Relaxed structures from a DFT study of Ru on Ir's site at the 1/2⟨110⟩ 60° dislocation in Ir (Fm-3m)

They can include metastable forms and reference structures, such as a clean host or a free molecule. Learned potentials proposed many of the starting structures, and made any amorphous part.

The defect in the dipole's cell (Ir629Ru), relaxed in PBEsol with the first 420 atoms held:
630
Lattice="41.2196 0 -0.6772 1.2199 26.5685 0.7014 0 0 8.1259" pbc="T T T"
Ir 24.336 1.26 -0.314
Ir 35.643 3.057 -0.193
Ir 30.854 3.17 -0.224
Ir 26.027 3.374 -0.24
Ir 32.51 5.323 -0.163
Ir 27.737 5.492 -0.171
Ir 22.82 5.698 -0.175
Ir 40.429 3.069 -0.131
Ir 37.247 5.254 -0.142
Ir 34.148 7.5 -0.118
Ir 38.822 7.468 -0.115
Ir 29.502 7.641 -0.119
Ir 24.94 7.872 -0.109
Ir 20.484 8.04 -0.073
Ir 26.536 10.019 -0.053
Ir 16.011 7.983 0.024
Ir 21.998 10.23 -0.01
Ir 23.564 12.403 0.025
Ir 17.475 10.246 0.074
Ir 19.005 12.484 0.07
Ir 15.953 14.682 0.139
Ir 20.551 14.695 0.09
Ir 22.118 16.889 0.12
Ir 12.946 10.178 0.213
Ir 14.444 12.432 0.158
Ir 11.351 14.57 0.23
Ir 23.715 19.074 0.159
Ir 11.497 7.925 0.259
Ir 9.859 12.287 0.304
Ir 23.893 25.694 0.313
Ir 8.376 9.992 0.387
Ir 5.27 12.09 0.448
Ir 6.76 14.384 0.36
Ir 2.274 7.549 0.544
Ir 6.922 7.704 0.468
Ir 3.773 9.811 0.503
Ir 2.463 0.949 0.604
Ir 3.997 3.19 0.607
Ir 0.762 5.301 0.563
Ir 5.506 5.436 0.586
Ir 7.292 1.122 0.678
Ir 8.803 3.365 0.669
Ir 10.305 5.602 0.677
Ir 12.145 1.304 0.775
Ir 17.028 1.386 0.948
Ir 13.699 3.519 0.879
Ir 21.9 1.357 1.022
Ir 18.641 3.585 1.041
Ir 26.766 1.15 1.052
Ir 33.252 3.097 1.143
Ir 28.447 3.265 1.122
Ir 23.597 3.489 1.104
Ir 15.245 5.711 1.092
Ir 38.034 3.048 1.187
Ir 34.88 5.274 1.2
Ir 39.614 5.263 1.228
Ir 30.131 5.398 1.186
Ir 25.317 5.599 1.183
Ir 20.22 5.746 1.175
Ir 36.484 7.469 1.239
Ir 41.159 7.496 1.235
Ir 31.819 7.558 1.235
Ir 27.206 7.746 1.238
Ir 18.258 8.008 1.315
Ir 22.705 7.995 1.259
Ir 24.265 10.141 1.319
Ir 19.733 10.259 1.379
Ir 25.842 12.299 1.363
Ir 21.284 12.469 1.398
Ir 22.851 14.649 1.43
Ir 5.482 23.209 1.39
Ir 6.988 25.452 1.382
Ir 13.752 7.978 1.495
Ir 15.216 10.219 1.49
Ir 16.726 12.467 1.462
Ir 13.652 14.636 1.533
Ir 18.251 14.704 1.465
Ir 15.171 16.891 1.512
Ir 19.802 16.921 1.481
Ir 12.038 19.034 1.535
Ir 16.707 19.131 1.51
Ir 21.382 19.122 1.511
Ir 8.789 21.141 1.481
Ir 13.537 21.285 1.504
Ir 18.272 21.353 1.531
Ir 10.291 23.387 1.456
Ir 15.081 23.522 1.514
Ir 11.82 25.629 1.454
Ir 12.154 12.372 1.579
Ir 9.054 14.484 1.645
Ir 10.546 16.768 1.584
Ir 7.398 18.868 1.626
Ir 23.007 21.306 1.554
Ir 24.653 23.467 1.613
Ir 19.867 23.557 1.579
Ir 16.652 25.742 1.564
Ir 21.483 25.749 1.647
Ir 9.222 7.81 1.74
Ir 10.664 10.097 1.656
Ir 7.565 12.187 1.735
Ir 5.95 16.577 1.71
Ir 26.309 25.604 1.682
Ir 6.079 9.893 1.807
Ir 4.466 14.286 1.794
Ir 0.049 0.886 1.904
Ir 1.602 3.119 1.934
Ir 3.131 5.362 1.928
Ir 4.603 7.618 1.871
Ir 1.461 9.747 1.895
Ir 2.972 12.011 1.86
Ir 4.875 1.031 1.997
Ir 6.399 3.274 1.99
Ir 7.892 5.521 1.958
Ir 9.719 1.218 2.072
Ir 11.224 3.461 2.081
Ir 14.583 1.353 2.225
Ir 19.468 1.397 2.347
Ir 16.165 3.555 2.34
Ir 12.782 5.647 2.277
Ir 24.336 1.26 2.395
Ir 21.138 3.581 2.435
Ir 35.643 3.057 2.515
Ir 30.854 3.17 2.485
Ir 26.027 3.374 2.469
Ir 32.51 5.323 2.546
Ir 27.737 5.492 2.538
Ir 17.706 5.741 2.507
Ir 22.82 5.698 2.534
Ir 40.429 3.069 2.577
Ir 37.247 5.254 2.567
Ir 34.148 7.5 2.59
Ir 38.822 7.468 2.594
Ir 29.502 7.641 2.589
Ir 24.94 7.872 2.6
Ir 20.484 8.04 2.636
Ir 16.011 7.983 2.732
Ir 26.536 10.019 2.656
Ir 21.998 10.23 2.698
Ir 23.564 12.403 2.733
Ir 4.559 25.355 2.693
Ir 17.475 10.246 2.783
Ir 19.005 12.484 2.778
Ir 15.953 14.682 2.848
Ir 20.551 14.695 2.799
Ir 17.486 16.921 2.847
Ir 22.118 16.889 2.828
Ir 6.395 21.055 2.807
Ir 11.166 21.22 2.848
Ir 7.888 23.301 2.78
Ir 12.688 23.464 2.837
Ir 9.407 25.544 2.772
Ir 12.946 10.178 2.922
Ir 14.444 12.432 2.867
Ir 11.351 14.57 2.938
Ir 12.857 16.839 2.896
Ir 9.711 18.96 2.923
Ir 14.371 19.093 2.871
Ir 19.045 19.142 2.863
Ir 23.715 19.074 2.867
Ir 15.905 21.333 2.87
Ir 20.639 21.343 2.898
Ir 17.475 23.554 2.904
Ir 14.233 25.7 2.857
Ir 11.497 7.925 2.968
Ir 9.859 12.287 3.013
Ir 8.244 16.68 2.993
Ir 22.258 23.529 2.953
Ir 23.893 25.694 3.022
Ir 19.07 25.762 2.969
Ir 8.376 9.992 3.096
Ir 6.76 14.384 3.069
Ir 5.106 18.754 3.079
Ir 6.922 7.704 3.177
Ir 3.773 9.811 3.212
Ir 5.27 12.09 3.156
Ir 2.463 0.949 3.312
Ir 3.997 3.19 3.316
Ir 0.762 5.301 3.272
Ir 5.506 5.436 3.295
Ir 2.274 7.549 3.253
Ir 7.292 1.122 3.386
Ir 8.803 3.365 3.377
Ir 10.305 5.602 3.386
Ir 12.145 1.304 3.484
Ir 13.699 3.519 3.587
Ir 17.028 1.386 3.657
Ir 21.9 1.357 3.731
Ir 18.641 3.585 3.749
Ir 26.766 1.15 3.761
Ir 28.447 3.265 3.831
Ir 23.597 3.489 3.813
Ir 15.245 5.711 3.801
Ir 38.034 3.048 3.895
Ir 33.252 3.097 3.852
Ir 34.88 5.274 3.908
Ir 39.614 5.263 3.937
Ir 30.131 5.398 3.894
Ir 25.317 5.599 3.892
Ir 20.22 5.746 3.883
Ir 36.484 7.469 3.947
Ir 41.159 7.496 3.944
Ir 31.819 7.558 3.943
Ir 27.206 7.746 3.947
Ir 18.258 8.008 4.023
Ir 22.705 7.995 3.968
Ir 24.265 10.141 4.028
Ir 19.733 10.259 4.088
Ir 25.842 12.299 4.071
Ir 21.284 12.469 4.106
Ir 22.851 14.649 4.139
Ir 5.482 23.209 4.098
Ir 6.988 25.452 4.091
Ir 13.752 7.978 4.203
Ir 15.216 10.219 4.199
Ir 16.726 12.467 4.17
Ir 13.652 14.636 4.241
Ir 18.251 14.704 4.174
Ir 15.171 16.891 4.221
Ir 19.802 16.921 4.19
Ir 12.038 19.034 4.244
Ir 16.707 19.132 4.218
Ir 21.382 19.122 4.219
Ir 8.789 21.141 4.19
Ir 13.537 21.285 4.213
Ir 18.272 21.353 4.239
Ir 10.291 23.387 4.164
Ir 15.081 23.522 4.222
Ir 11.82 25.629 4.163
Ir 12.154 12.372 4.288
Ir 10.546 16.768 4.292
Ir 7.398 18.868 4.335
Ir 23.007 21.306 4.263
Ir 24.653 23.467 4.322
Ir 19.867 23.557 4.287
Ir 16.652 25.742 4.273
Ir 9.222 7.81 4.449
Ir 10.664 10.097 4.365
Ir 7.565 12.187 4.444
Ir 9.054 14.484 4.353
Ir 5.95 16.577 4.419
Ir 26.309 25.604 4.39
Ir 21.483 25.749 4.355
Ir 6.079 9.893 4.516
Ir 4.466 14.286 4.503
Ir 0.049 0.886 4.613
Ir 1.602 3.119 4.642
Ir 3.131 5.362 4.637
Ir 4.603 7.618 4.579
Ir 1.461 9.747 4.604
Ir 2.972 12.011 4.569
Ir 4.875 1.031 4.705
Ir 6.399 3.274 4.699
Ir 7.892 5.521 4.667
Ir 9.719 1.218 4.78
Ir 11.224 3.461 4.79
Ir 14.583 1.353 4.933
Ir 16.165 3.555 5.048
Ir 12.782 5.647 4.985
Ir 24.336 1.26 5.103
Ir 19.468 1.397 5.056
Ir 21.138 3.581 5.144
Ir 35.643 3.057 5.224
Ir 30.854 3.17 5.194
Ir 26.027 3.374 5.178
Ir 27.737 5.492 5.246
Ir 17.706 5.741 5.216
Ir 22.82 5.698 5.243
Ir 40.429 3.069 5.286
Ir 32.51 5.323 5.254
Ir 37.247 5.254 5.275
Ir 34.148 7.5 5.299
Ir 38.822 7.468 5.302
Ir 29.502 7.641 5.298
Ir 24.94 7.872 5.308
Ir 20.484 8.04 5.344
Ir 16.011 7.983 5.441
Ir 26.536 10.019 5.365
Ir 21.998 10.23 5.407
Ir 23.564 12.403 5.442
Ir 4.559 25.355 5.402
Ir 17.475 10.246 5.492
Ir 19.005 12.484 5.487
Ir 20.551 14.695 5.508
Ir 22.118 16.889 5.537
Ir 6.395 21.055 5.516
Ir 7.888 23.301 5.489
Ir 12.688 23.464 5.546
Ir 9.407 25.544 5.481
Ir 12.946 10.178 5.63
Ir 14.444 12.432 5.576
Ir 11.351 14.57 5.647
Ir 15.953 14.682 5.556
Ir 12.857 16.839 5.605
Ir 17.486 16.921 5.556
Ir 9.711 18.96 5.631
Ir 14.371 19.093 5.58
Ir 19.045 19.142 5.572
Ir 23.715 19.074 5.576
Ir 11.166 21.22 5.557
Ir 15.905 21.333 5.579
Ir 20.639 21.343 5.607
Ir 17.475 23.554 5.613
Ir 14.233 25.7 5.565
Ir 11.497 7.925 5.676
Ir 9.859 12.287 5.722
Ir 8.244 16.68 5.702
Ir 22.258 23.529 5.662
Ir 23.893 25.694 5.73
Ir 19.07 25.762 5.678
Ir 8.376 9.992 5.804
Ir 6.76 14.384 5.778
Ir 5.106 18.754 5.788
Ir 6.922 7.704 5.885
Ir 3.773 9.811 5.921
Ir 5.27 12.09 5.865
Ir 2.463 0.949 6.021
Ir 3.997 3.19 6.024
Ir 0.762 5.301 5.981
Ir 5.506 5.436 6.003
Ir 2.274 7.549 5.961
Ir 7.292 1.122 6.095
Ir 8.803 3.365 6.086
Ir 10.305 5.602 6.094
Ir 12.145 1.304 6.192
Ir 13.699 3.519 6.296
Ir 17.028 1.386 6.366
Ir 21.9 1.357 6.439
Ir 26.766 1.15 6.47
Ir 28.447 3.265 6.539
Ir 23.597 3.489 6.521
Ir 18.641 3.585 6.458
Ir 15.245 5.711 6.509
Ir 38.034 3.048 6.604
Ir 33.252 3.097 6.561
Ir 34.88 5.274 6.617
Ir 39.614 5.263 6.645
Ir 30.131 5.398 6.603
Ir 25.317 5.599 6.6
Ir 20.22 5.746 6.592
Ir 36.484 7.469 6.656
Ir 41.159 7.496 6.652
Ir 31.819 7.558 6.652
Ir 27.206 7.746 6.655
Ir 18.258 8.008 6.732
Ir 22.705 7.995 6.677
Ir 24.265 10.141 6.737
Ir 19.733 10.259 6.796
Ir 25.842 12.299 6.78
Ir 21.284 12.469 6.815
Ir 22.851 14.649 6.848
Ir 5.482 23.209 6.807
Ir 6.988 25.452 6.799
Ir 13.752 7.978 6.912
Ir 15.216 10.219 6.908
Ir 16.726 12.467 6.879
Ir 18.251 14.704 6.882
Ir 15.171 16.891 6.929
Ir 19.802 16.921 6.899
Ir 16.707 19.132 6.927
Ir 21.382 19.122 6.928
Ir 8.789 21.141 6.899
Ir 13.537 21.285 6.922
Ir 18.272 21.353 6.948
Ir 10.291 23.387 6.873
Ir 15.081 23.522 6.931
Ir 11.82 25.629 6.871
Ir 12.154 12.372 6.997
Ir 13.652 14.636 6.95
Ir 10.546 16.768 7.001
Ir 7.398 18.868 7.043
Ir 12.038 19.034 6.952
Ir 23.007 21.306 6.971
Ir 24.653 23.467 7.03
Ir 19.867 23.557 6.996
Ir 16.652 25.742 6.982
Ir 10.664 10.097 7.074
Ir 9.054 14.484 7.062
Ir 5.95 16.577 7.128
Ir 26.309 25.604 7.099
Ir 21.483 25.749 7.064
Ir 9.222 7.81 7.158
Ir 6.079 9.893 7.224
Ir 7.565 12.187 7.153
Ir 4.466 14.286 7.211
Ir 0.049 0.886 7.322
Ir 3.131 5.362 7.346
Ir 4.603 7.618 7.288
Ir 1.461 9.747 7.313
Ir 2.972 12.011 7.277
Ir 4.875 1.031 7.414
Ir 1.602 3.119 7.351
Ir 6.399 3.274 7.407
Ir 7.892 5.521 7.376
Ir 9.719 1.218 7.489
Ir 11.224 3.461 7.498
Ir 14.583 1.353 7.642
Ir 12.782 5.647 7.694
Ir 19.468 1.397 7.765
Ir 16.165 3.555 7.757
Ir 21.138 3.581 7.852
Ir 17.706 5.741 7.925
Ir 4.559 25.355 8.11
Ir 6.395 21.055 8.225
Ir 7.888 23.301 8.198
Ir 9.407 25.544 8.19
Ir 12.857 16.839 8.313
Ir 17.486 16.921 8.265
Ir 9.711 18.96 8.34
Ir 14.371 19.093 8.289
Ir 19.045 19.142 8.28
Ir 11.166 21.22 8.266
Ir 15.905 21.333 8.287
Ir 20.639 21.343 8.316
Ir 12.688 23.464 8.254
Ir 17.475 23.554 8.321
Ir 14.233 25.7 8.274
Ir 8.244 16.68 8.411
Ir 22.258 23.529 8.371
Ir 19.07 25.762 8.387
Ir 5.106 18.754 8.497
Ir 34.02 0.873 -0.262
Ir 29.191 1.04 -0.292
Ir 38.848 0.854 -0.192
Ir 35.734 9.694 -0.085
Ir 40.366 9.702 -0.111
Ir 31.114 9.81 -0.073
Ir 37.292 11.903 -0.064
Ir 38.822 14.135 -0.053
Ir 40.338 16.38 -0.074
Ir 41.803 18.628 -0.056
Ir 32.693 11.984 -0.032
Ir 28.118 12.183 -0.007
Ir 34.265 14.16 0.004
Ir 29.709 14.351 0.036
Ir 35.819 16.366 0.038
Ir 25.146 14.57 0.064
Ir 31.289 16.51 0.083
Ir 26.727 16.74 0.108
Ir 37.297 18.59 0.101
Ir 32.867 18.65 0.146
Ir 28.341 18.902 0.157
Ir 35.234 20.858 0.216
Ir 30.179 21.047 0.211
Ir 25.382 21.24 0.206
Ir 40.239 20.882 0.268
Ir 36.831 23.016 0.337
Ir 31.9 23.156 0.286
Ir 27.056 23.379 0.269
Ir 28.733 25.497 0.338
Ir 3.663 16.477 0.445
Ir 38.464 25.214 0.426
Ir 33.597 25.278 0.365
Ir 2.171 14.211 0.516
Ir 41.78 23.073 0.463
Ir 0.67 11.953 0.553
Ir 36.432 0.846 1.119
Ir 31.609 0.942 1.074
Ir 33.421 9.738 1.276
Ir 38.051 9.683 1.259
Ir 28.819 9.906 1.289
Ir 34.992 11.927 1.309
Ir 39.59 11.915 1.265
Ir 30.4 12.072 1.334
Ir 36.545 14.127 1.334
Ir 41.103 14.161 1.255
Ir 38.081 16.358 1.338
Ir 3.973 20.985 1.345
Ir 2.131 25.277 1.272
Ir 31.984 14.235 1.375
Ir 27.431 14.466 1.405
Ir 33.562 16.418 1.416
Ir 39.545 18.621 1.398
Ir 29.014 16.632 1.451
Ir 24.427 16.827 1.468
Ru 35.079 18.561 1.474
Ir 30.618 18.784 1.506
Ir 26.037 19 1.513
Ir 32.653 20.937 1.565
Ir 37.769 20.86 1.584
Ir 27.771 21.151 1.564
Ir 29.472 23.273 1.63
Ir 34.347 23.047 1.659
Ir 39.317 23.041 1.738
Ir 36.029 25.218 1.743
Ir 31.161 25.385 1.703
Ir 40.908 25.241 1.844
Ir 1.384 16.411 1.887
Ir 2.838 18.653 1.852
Ir 34.02 0.873 2.447
Ir 29.191 1.04 2.416
Ir 1.477 20.936 2.42
Ir 38.849 0.855 2.517
Ir 35.734 9.694 2.624
Ir 40.366 9.702 2.598
Ir 31.114 9.809 2.636
Ir 37.292 11.903 2.644
Ir 40.338 16.38 2.635
Ir 32.693 11.984 2.676
Ir 28.118 12.182 2.702
Ir 38.822 14.135 2.656
Ir 34.265 14.161 2.711
Ir 29.709 14.351 2.745
Ir 35.82 16.364 2.732
Ir 41.803 18.627 2.652
Ir 3.046 23.114 2.666
Ir 25.146 14.57 2.772
Ir 31.289 16.509 2.789
Ir 26.727 16.74 2.816
Ir 32.868 18.647 2.84
Ir 37.297 18.586 2.794
Ir 28.341 18.902 2.865
Ir 35.235 20.862 2.919
Ir 30.18 21.047 2.918
Ir 25.382 21.24 2.915
Ir 40.239 20.882 2.977
Ir 36.832 23.016 3.045
Ir 31.9 23.157 2.993
Ir 27.056 23.379 2.977
Ir 28.732 25.497 3.047
Ir 38.464 25.215 3.134
Ir 33.597 25.278 3.072
Ir 2.171 14.211 3.225
Ir 3.664 16.477 3.154
Ir 41.78 23.073 3.172
Ir 0.67 11.952 3.262
Ir 36.431 0.846 3.828
Ir 31.61 0.941 3.783
Ir 33.421 9.737 3.985
Ir 38.05 9.684 3.968
Ir 28.818 9.905 3.998
Ir 34.991 11.927 4.017
Ir 39.59 11.915 3.974
Ir 30.401 12.073 4.043
Ir 36.545 14.123 4.044
Ir 41.103 14.161 3.963
Ir 38.079 16.358 4.047
Ir 2.131 25.277 3.98
Ir 31.986 14.239 4.083
Ir 27.431 14.466 4.114
Ir 33.556 16.404 4.123
Ir 39.544 18.62 4.106
Ir 3.973 20.985 4.053
Ir 29.015 16.632 4.16
Ir 24.427 16.828 4.177
Ir 35.084 18.567 4.166
Ir 30.619 18.785 4.216
Ir 26.037 19 4.222
Ir 32.64 20.936 4.273
Ir 37.771 20.859 4.291
Ir 27.772 21.152 4.272
Ir 29.472 23.273 4.339
Ir 34.342 23.05 4.368
Ir 39.316 23.041 4.446
Ir 31.161 25.385 4.411
Ir 36.028 25.218 4.452
Ir 1.384 16.411 4.596
Ir 2.838 18.653 4.561
Ir 40.908 25.241 4.553
Ir 29.191 1.04 5.125
Ir 1.478 20.936 5.129
Ir 34.02 0.873 5.156
Ir 38.848 0.854 5.226
Ir 35.734 9.694 5.332
Ir 40.366 9.702 5.307
Ir 31.114 9.81 5.345
Ir 40.338 16.379 5.343
Ir 37.292 11.902 5.353
Ir 32.692 11.983 5.385
Ir 28.118 12.183 5.41
Ir 38.823 14.135 5.364
Ir 34.265 14.159 5.421
Ir 35.821 16.355 5.448
Ir 41.802 18.628 5.361
Ir 3.046 23.114 5.375
Ir 29.71 14.351 5.454
Ir 25.145 14.57 5.481
Ir 31.289 16.511 5.499
Ir 26.728 16.74 5.525
Ir 37.3 18.587 5.511
Ir 32.867 18.649 5.556
Ir 28.342 18.902 5.574
Ir 35.222 20.865 5.629
Ir 30.179 21.048 5.627
Ir 25.383 21.24 5.623
Ir 40.238 20.883 5.686
Ir 31.899 23.157 5.702
Ir 27.056 23.379 5.686
Ir 36.829 23.015 5.754
Ir 38.463 25.214 5.843
Ir 33.596 25.278 5.782
Ir 28.732 25.497 5.755
Ir 2.171 14.211 5.934
Ir 3.664 16.477 5.863
Ir 41.78 23.073 5.881
Ir 0.67 11.953 5.97
Ir 36.431 0.846 6.537
Ir 31.61 0.941 6.491
Ir 33.421 9.737 6.693
Ir 38.05 9.683 6.677
Ir 28.818 9.905 6.706
Ir 34.992 11.926 6.726
Ir 39.59 11.915 6.683
Ir 36.546 14.122 6.75
Ir 41.103 14.161 6.672
Ir 2.132 25.278 6.689
Ir 30.401 12.073 6.752
Ir 31.986 14.24 6.793
Ir 27.431 14.466 6.822
Ir 33.557 16.405 6.832
Ir 38.079 16.358 6.756
Ir 39.546 18.62 6.813
Ir 3.973 20.985 6.762
Ir 29.015 16.632 6.869
Ir 24.427 16.827 6.886
Ir 35.082 18.572 6.908
Ir 30.619 18.785 6.922
Ir 26.037 19 6.93
Ir 32.639 20.936 6.982
Ir 37.772 20.859 7.001
Ir 27.772 21.152 6.981
Ir 29.472 23.273 7.048
Ir 34.343 23.047 7.075
Ir 31.161 25.384 7.12
Ir 39.317 23.041 7.155
Ir 36.027 25.218 7.161
Ir 1.384 16.411 7.304
Ir 2.838 18.653 7.268
Ir 40.908 25.241 7.261
Ir 1.479 20.936 7.837
Ir 3.046 23.114 8.083
